Relaxed structures: R-3m PdCoO2(01-15) on I4/mcm CuAl2(110)

3 cells of PdCoO2(01-15) on 3 of CuAl2(110), with [3-411] along [1-13]; the film is strained by +0.2% and +0.1% in the plane and −0.2% along its normal. The learned potential PET-MAD placed the film on the substrate, for up to three pairs of terminations. DFT then relaxed up to 6 Å on each side of the interface, with the rest of the substrate held and the rest of the film rigid, and the same atoms of each slab alone.

The interface (36 Al, 18 Co, 18 Cu, 36 O and 18 Pd atoms), relaxed in r2SCAN+rVV10:
126
Lattice="7.1868 4.2355 0 -7.1868 4.2355 0 0 0 38.4" pbc="T T F"
Al -0.003 2.121 7.636
Al -2.399 6.357 7.636
Al 2.392 6.357 7.636
Cu -5.989 4.237 8.075
Cu -3.593 4.236 8.072
Cu -1.198 4.237 8.075
Cu 1.199 4.236 8.072
Cu 3.593 4.237 8.075
Cu 5.99 4.236 8.072
Al -2.396 2.119 8.785
Al 2.395 2.119 8.785
Al 0 6.355 8.785
Al -0.001 0.754 10.177
Al -4.793 3.489 10.176
Al -0.002 3.489 10.176
Al 4.79 3.489 10.176
Al -2.397 4.99 10.177
Al 2.394 4.99 10.177
Al -2.395 2.118 11.511
Al 2.396 2.118 11.511
Al 0 6.354 11.511
Cu -5.989 4.236 12.263
Cu -3.593 4.236 12.263
Cu -1.198 4.236 12.263
Cu 1.198 4.236 12.263
Cu 3.593 4.236 12.263
Cu 5.989 4.236 12.263
Al 0 2.118 13.033
Al -2.396 6.353 13.033
Al 2.396 6.353 13.033
Al 2.428 3.465 14.327
Al -4.76 5.015 14.314
Al -2.37 3.456 14.41
Al -0.024 4.984 14.4
Al 4.811 4.992 14.43
Al -0.028 7.711 14.394
Al 2.479 6.337 15.723
Al -2.439 6.352 15.738
Al -0.076 2.117 15.761
Cu 1.219 4.105 16.344
Cu -5.968 4.357 16.325
Cu -3.588 4.25 16.463
Cu 3.596 4.2 16.53
Cu -1.215 4.248 16.675
Cu 5.975 4.225 16.672
Al 0.039 6.358 17.05
Al -2.465 2.119 17.424
Al 2.613 2.094 17.565
Al -5.108 3.383 18.365
Al 2.023 5.098 18.407
Al 0.16 0.84 18.524
Al 0.137 3.364 18.522
Al 5.379 3.55 19.106
Al -1.814 4.91 19.11
Pd -3.519 2.107 19.615
Pd 3.188 3.443 19.681
Pd -3.999 5.013 19.708
O -1.046 6.345 20.072
O -0.995 3.66 20.224
O 6.191 4.791 20.231
Co 0.415 4.957 20.507
Co 0.413 7.727 20.51
Co 0.197 2.106 20.606
O 1.625 6.342 20.822
O 1.433 3.471 20.877
O -5.759 4.976 20.881
Pd -2.599 3.563 21.683
Pd 4.587 4.885 21.681
Pd -2.627 6.346 21.671
O 0.339 2.107 22.604
O 0.364 4.957 22.558
O 0.364 7.725 22.558
Co 1.594 3.521 22.712
Co -5.594 4.927 22.713
Co 1.637 6.341 22.685
O 2.873 2.106 22.821
O -4.29 3.527 22.808
O 2.897 4.921 22.807
Pd -1.276 2.106 23.717
Pd 5.939 3.503 23.712
Pd -1.248 4.945 23.711
O 1.772 3.521 24.59
O -5.414 4.927 24.591
O 1.77 6.342 24.58
Co 3.024 2.106 24.702
Co -4.162 3.518 24.699
Co 3.025 4.929 24.699
O -2.921 2.106 24.823
O 4.276 3.516 24.82
O -2.911 4.931 24.82
Pd 0.115 0.695 25.703
Pd 0.115 3.519 25.703
Pd 0.115 6.342 25.703
O 3.166 2.106 26.578
O -4.021 3.517 26.578
O 3.166 4.929 26.578
Co -2.769 2.105 26.71
Co 4.418 3.517 26.71
Co -2.769 4.928 26.71
O -1.531 3.516 26.826
O 5.656 4.928 26.826
O -1.531 6.34 26.826
Pd 1.515 2.107 27.688
Pd -5.672 3.519 27.688
Pd 1.515 4.931 27.688
O -2.631 2.106 28.605
O 4.556 3.518 28.605
O -2.631 4.93 28.605
Co -1.38 3.518 28.732
Co 5.807 4.93 28.732
Co -1.38 6.342 28.732
O -0.137 2.107 28.803
O -0.137 4.931 28.803
O -0.137 7.754 28.803
Pd 2.846 3.519 29.668
Pd -4.341 4.931 29.668
Pd 2.846 6.342 29.668
O -1.127 0.694 30.585
Co 0.111 2.106 30.613
O -1.127 3.518 30.585
Co 0.112 4.93 30.613
O -1.127 6.342 30.585
Co 0.111 7.754 30.613
O 1.278 3.518 30.826
O -5.909 4.93 30.826
O 1.278 6.341 30.826

The strained slab of R-3m PdCoO2(01-15) alone (18 Co, 36 O and 18 Pd atoms), relaxed in r2SCAN+rVV10:
72
Lattice="7.1868 4.2355 0 -7.1868 4.2355 0 0 0 24" pbc="T T F"
Pd 3.268 3.513 6.512
Pd -3.919 4.925 6.512
Pd 3.268 6.336 6.512
O -0.969 0.69 7.223
O -0.969 3.513 7.223
O -0.969 6.337 7.223
Co 0.202 2.101 7.409
Co 0.202 4.925 7.409
Co 0.202 7.749 7.409
O 1.482 3.513 7.453
O -5.705 4.925 7.453
O 1.482 6.337 7.453
Pd -2.551 3.513 8.394
Pd 4.636 4.925 8.394
Pd -2.551 6.337 8.394
O 0.438 2.102 9.242
O 0.438 4.925 9.242
O 0.438 7.749 9.242
Co 1.686 3.513 9.35
Co -5.501 4.925 9.35
Co 1.686 6.337 9.35
O 2.941 2.102 9.475
O -4.246 3.513 9.475
O 2.941 4.925 9.475
Pd -1.209 2.102 10.363
Pd -1.209 4.925 10.363
Pd -1.209 7.749 10.363
O 1.829 3.514 11.236
O -5.358 4.926 11.236
O 1.829 6.337 11.236
Co 3.08 2.102 11.358
Co -4.107 3.513 11.358
Co 3.08 4.925 11.358
O -2.855 2.101 11.479
O 4.332 3.513 11.479
O -2.855 4.925 11.479
Pd 0.177 0.691 12.362
Pd 0.178 3.515 12.362
Pd 0.177 6.338 12.362
O 3.229 2.102 13.237
O -3.958 3.513 13.237
O 3.229 4.925 13.237
Co -2.706 2.101 13.37
Co 4.481 3.513 13.37
Co -2.706 4.924 13.37
O -1.468 3.512 13.485
O 5.719 4.924 13.485
O -1.468 6.336 13.485
Pd 1.578 2.103 14.348
Pd -5.609 3.515 14.348
Pd 1.578 4.927 14.348
O -2.568 2.102 15.265
O 4.619 3.514 15.265
O -2.568 4.926 15.265
Co -1.317 3.514 15.392
Co 5.87 4.926 15.392
Co -1.317 6.338 15.392
O -0.075 2.103 15.463
O -0.075 4.926 15.463
O -0.075 7.75 15.463
Pd 2.909 3.514 16.328
Pd -4.278 4.926 16.328
Pd 2.909 6.338 16.328
O -1.064 0.69 17.245
O -1.064 3.514 17.245
O -1.064 6.338 17.245
Co 0.174 2.102 17.273
Co 0.174 4.926 17.273
Co 0.174 7.75 17.273
O 1.341 3.514 17.486
O -5.846 4.926 17.486
O 1.341 6.337 17.486

The interface (36 Al, 18 Co, 18 Cu, 36 O and 18 Pd atoms), relaxed in r2SCAN+rVV10:
126
Lattice="7.1868 4.2355 0 -7.1868 4.2355 0 0 0 38.4" pbc="T T F"
Al -0.008 0.748 7.42
Al -4.796 3.498 7.418
Al -0.005 3.498 7.418
Al 4.786 3.497 7.418
Al -2.404 4.984 7.42
Al 2.387 4.984 7.42
Al -2.4 2.121 8.668
Al 2.391 2.121 8.668
Al -0.004 6.357 8.668
Cu -5.992 4.241 9.554
Cu -3.597 4.24 9.556
Cu -1.201 4.241 9.554
Cu 1.194 4.24 9.556
Cu 3.59 4.241 9.554
Cu 5.985 4.24 9.556
Al -0.005 2.123 10.257
Al -2.401 6.359 10.257
Al 2.39 6.359 10.257
Al -2.398 3.469 11.65
Al 2.393 3.469 11.65
Al -4.794 5.017 11.652
Al -0.003 5.017 11.652
Al 4.788 5.017 11.652
Al -0.002 7.705 11.65
Al 0 2.118 12.977
Al -2.396 6.353 12.977
Al 2.396 6.353 12.977
Cu -5.983 4.213 13.767
Cu -3.584 4.195 13.774
Cu -1.197 4.209 13.76
Cu 1.203 4.259 13.767
Cu 3.603 4.277 13.774
Cu 5.989 4.263 13.761
Al 2.397 2.119 14.321
Al 0 6.354 14.439
Al -2.399 2.118 14.687
Al 0.051 0.765 15.87
Al 0.051 3.468 15.868
Al 4.783 3.489 15.865
Al -2.403 4.979 15.866
Al -4.748 3.475 15.959
Al 2.439 4.993 15.96
Al 2.507 2.115 16.933
Al 0.211 6.35 17.158
Cu 6.016 4.083 17.827
Cu -1.171 4.382 17.828
Cu 1.234 4.191 17.969
Cu -5.953 4.274 17.968
Cu 3.643 4.145 18.105
Cu -3.544 4.321 18.105
Al -2.042 2.115 18.585
Al -2.405 6.351 18.943
Al 1.591 2.114 19.331
Al 2.346 6.351 19.261
Pd -0.041 6.35 19.651
Pd -0.252 0.716 19.937
Pd -0.252 3.513 19.937
O -4.572 3.417 20.666
O 2.615 5.048 20.665
O 2.615 2.115 20.762
Co 3.832 3.588 20.784
Co -3.355 4.878 20.784
O -2.106 6.35 20.817
Co -3.228 2.115 20.913
O -2.062 3.547 21.038
O 5.125 4.918 21.037
Pd 0.998 4.973 21.877
Pd 0.998 7.728 21.878
Pd 0.992 2.115 21.988
O 3.987 3.523 22.746
O -3.2 4.941 22.745
O -3.177 2.115 22.83
Co -1.952 6.35 22.841
Co -1.948 3.54 22.898
Co 5.239 4.925 22.898
O -0.697 2.115 23.026
O -0.684 4.946 22.986
O -0.684 7.754 22.986
Pd 2.363 3.534 23.897
Pd -4.824 4.93 23.897
Pd 2.356 6.35 23.911
O -1.81 6.351 24.728
O -1.795 3.533 24.78
O 5.391 4.933 24.78
Co -0.549 2.114 24.896
Co -0.547 4.942 24.878
Co -0.547 7.758 24.878
O 0.704 0.697 25.007
O 0.703 3.532 25.007
O 0.698 6.35 25.006
Pd -3.454 3.527 25.887
Pd 3.733 4.939 25.887
Pd -3.454 6.351 25.887
O -0.402 2.114 26.763
O -0.402 4.938 26.763
O -0.402 7.762 26.763
Co 0.85 0.702 26.895
Co 0.85 3.525 26.895
Co 0.85 6.349 26.895
O 2.088 2.113 27.011
O -5.099 3.525 27.011
O 2.088 4.937 27.011
Pd -2.053 2.116 27.873
Pd 5.133 3.528 27.873
Pd -2.053 4.94 27.873
O 0.988 0.703 28.79
O 0.988 3.527 28.79
O 0.988 6.35 28.79
Co 2.239 2.115 28.917
Co -4.948 3.527 28.917
Co 2.239 4.939 28.917
O 3.481 3.527 28.988
O -3.706 4.939 28.988
O 3.481 6.351 28.988
Pd -0.722 0.704 29.853
Pd -0.722 3.527 29.853
Pd -0.722 6.351 29.853
Co -3.457 2.115 30.798
O 2.492 2.115 30.77
O -4.695 3.527 30.77
Co 3.73 3.527 30.798
Co -3.457 4.939 30.798
O 2.492 4.939 30.77
O -2.291 3.526 31.011
O 4.896 4.938 31.011
O -2.291 6.35 31.011

The interface (36 Al, 18 Co, 18 Cu, 36 O and 18 Pd atoms), relaxed in r2SCAN+rVV10:
126
Lattice="7.1868 4.2355 0 -7.1868 4.2355 0 0 0 38.4" pbc="T T F"
Al -0.003 2.121 7.541
Al -2.399 6.357 7.541
Al 2.392 6.357 7.541
Cu -5.989 4.237 7.98
Cu -3.593 4.236 7.976
Cu -1.198 4.237 7.98
Cu 1.199 4.236 7.976
Cu 3.593 4.237 7.98
Cu 5.99 4.236 7.976
Al -2.396 2.119 8.689
Al 2.395 2.119 8.689
Al 0 6.355 8.689
Al -0.001 0.754 10.082
Al -4.793 3.489 10.081
Al -0.002 3.489 10.081
Al 4.79 3.489 10.081
Al -2.397 4.99 10.082
Al 2.394 4.99 10.082
Al -2.395 2.118 11.416
Al 2.396 2.118 11.416
Al 0 6.354 11.416
Cu -5.989 4.236 12.168
Cu -3.593 4.236 12.168
Cu -1.198 4.236 12.168
Cu 1.198 4.236 12.168
Cu 3.593 4.236 12.168
Cu 5.989 4.236 12.168
Al 0 2.118 12.937
Al -2.396 6.353 12.937
Al 2.396 6.353 12.937
Al 4.688 5.127 14.13
Al 0.102 7.552 14.176
Al -2.428 3.576 14.287
Al -4.83 5.028 14.318
Al 2.415 3.52 14.402
Al 0.006 4.86 14.387
Al 0.021 2.126 15.533
Al -2.446 6.205 15.674
Al 2.198 6.31 15.711
Cu 5.885 4.106 15.884
Cu -3.711 4.135 16.395
Cu -6.162 4.223 16.523
Al -2.458 2.051 16.613
Cu -1.221 4.189 16.639
Cu 3.607 4.12 16.698
Cu 1.187 4.281 16.672
Al 2.346 2.006 17.039
Al -0.123 6.381 17.352
Al 5.948 4.426 18.108
Al 0.077 2.695 18.293
Al -2.833 4.153 18.607
Al 3.593 2.858 19.146
Al -5.427 4.34 19.148
Al 1.972 5.514 19.303
O -2.339 5.661 19.596
O 4.955 4.075 19.652
O -2.301 2.896 19.796
Co -0.862 6.966 19.819
Co -1.056 1.438 19.999
Co -0.942 4.243 19.988
O 0.232 2.799 20.123
O -6.928 4.253 20.154
O 0.364 5.575 20.155
Pd -4.007 2.836 20.951
Pd -3.978 5.586 21.042
Pd 3.268 4.274 21.079
O -0.941 7.024 21.905
O -0.946 1.398 21.978
O -0.924 4.226 21.968
Co 0.309 2.806 22.078
Co -6.897 4.212 22.081
Co 0.315 5.629 22.081
O 1.547 1.388 22.196
O 1.569 4.216 22.195
O 1.56 7.046 22.177
Pd 4.624 2.795 23.072
Pd -2.567 4.215 23.086
Pd 4.612 5.643 23.098
O 0.446 2.806 23.946
O -6.747 4.212 23.948
O 0.444 5.633 23.952
Co 1.699 1.392 24.077
Co 1.703 4.217 24.078
Co 1.702 7.042 24.074
O 2.955 2.803 24.194
O -4.236 4.217 24.194
O 2.947 5.631 24.198
Pd -1.204 2.806 25.076
Pd 5.983 4.218 25.076
Pd -1.204 5.63 25.076
O 1.845 1.393 25.958
O 1.845 4.217 25.958
O 1.845 7.041 25.958
Co 3.096 2.804 26.081
Co -4.091 4.216 26.081
Co 3.096 5.628 26.081
O -2.844 2.804 26.211
O 4.343 4.216 26.211
O -2.844 5.628 26.211
Pd 0.195 1.395 27.072
Pd 0.195 4.219 27.072
Pd 0.195 7.042 27.072
O 3.235 2.805 27.964
O -3.951 4.217 27.964
O 3.235 5.629 27.964
Co -2.7 2.805 28.099
Co 4.487 4.217 28.099
Co -2.699 5.629 28.099
O -1.447 1.393 28.21
O -1.447 4.217 28.21
O -1.447 7.041 28.21
Pd 1.531 2.807 29.046
Pd -5.655 4.218 29.046
Pd 1.531 5.63 29.046
Co -1.211 1.393 30.047
O -2.494 2.805 29.997
Co -1.211 4.217 30.047
O 4.693 4.217 29.997
O -2.494 5.629 29.997
Co -1.211 7.041 30.047
O -0.041 2.805 30.247
O 7.146 4.217 30.247
O -0.041 5.629 30.247
Pd -4.305 2.805 30.926
Pd 2.882 4.217 30.926
Pd -4.305 5.629 30.926

The strained slab of R-3m PdCoO2(01-15) alone (18 Co, 36 O and 18 Pd atoms), relaxed in r2SCAN+rVV10:
72
Lattice="7.1868 4.2355 0 -7.1868 4.2355 0 0 0 24" pbc="T T F"
O -2.326 2.801 6.543
O 4.861 4.213 6.543
O -2.325 5.625 6.543
Co -1.153 1.389 6.73
Co -1.153 4.213 6.73
Co -1.153 7.037 6.73
O 0.092 2.801 6.762
O -7.095 4.213 6.762
O 0.092 5.625 6.762
Pd -3.905 2.801 7.687
Pd 3.282 4.213 7.687
Pd -3.905 5.625 7.687
O -0.934 1.389 8.547
O -0.934 4.213 8.546
O -0.934 7.037 8.547
Co 0.315 2.801 8.616
Co -6.872 4.213 8.616
Co 0.315 5.625 8.616
O 1.569 1.39 8.747
O 1.569 4.213 8.747
O 1.569 7.037 8.747
Pd 4.607 2.801 9.655
Pd -2.58 4.213 9.655
Pd 4.607 5.625 9.655
O 0.458 2.802 10.52
O -6.728 4.213 10.52
O 0.458 5.625 10.52
Co 1.703 1.39 10.63
Co 1.703 4.213 10.63
Co 1.703 7.037 10.63
O 2.958 2.801 10.76
O -4.229 4.213 10.76
O 2.958 5.625 10.76
Pd -1.189 2.803 11.638
Pd 5.998 4.214 11.638
Pd -1.189 5.626 11.638
O 1.86 1.389 12.52
O 1.86 4.213 12.52
O 1.86 7.037 12.52
Co 3.111 2.8 12.642
Co -4.076 4.212 12.642
Co 3.111 5.624 12.642
O -2.829 2.8 12.773
O 4.358 4.212 12.773
O -2.829 5.624 12.773
Pd 0.21 1.391 13.634
Pd 0.21 4.215 13.634
Pd 0.21 7.039 13.634
O 3.251 2.801 14.525
O -3.936 4.213 14.525
O 3.251 5.625 14.525
Co -2.684 2.801 14.66
Co 4.502 4.213 14.66
Co -2.684 5.625 14.66
O -1.432 1.389 14.772
O -1.432 4.213 14.772
O -1.432 7.037 14.772
Pd 1.547 2.803 15.607
Pd -5.64 4.215 15.607
Pd 1.547 5.627 15.607
Co -1.196 1.389 16.609
O -2.479 2.802 16.559
Co -1.196 4.213 16.609
O 4.708 4.213 16.559
O -2.479 5.625 16.559
Co -1.196 7.037 16.609
O -0.026 2.801 16.809
O -0.026 5.625 16.809
O -0.026 8.448 16.809
Pd -4.29 2.801 17.487
Pd 2.897 4.213 17.487
Pd -4.29 5.625 17.487
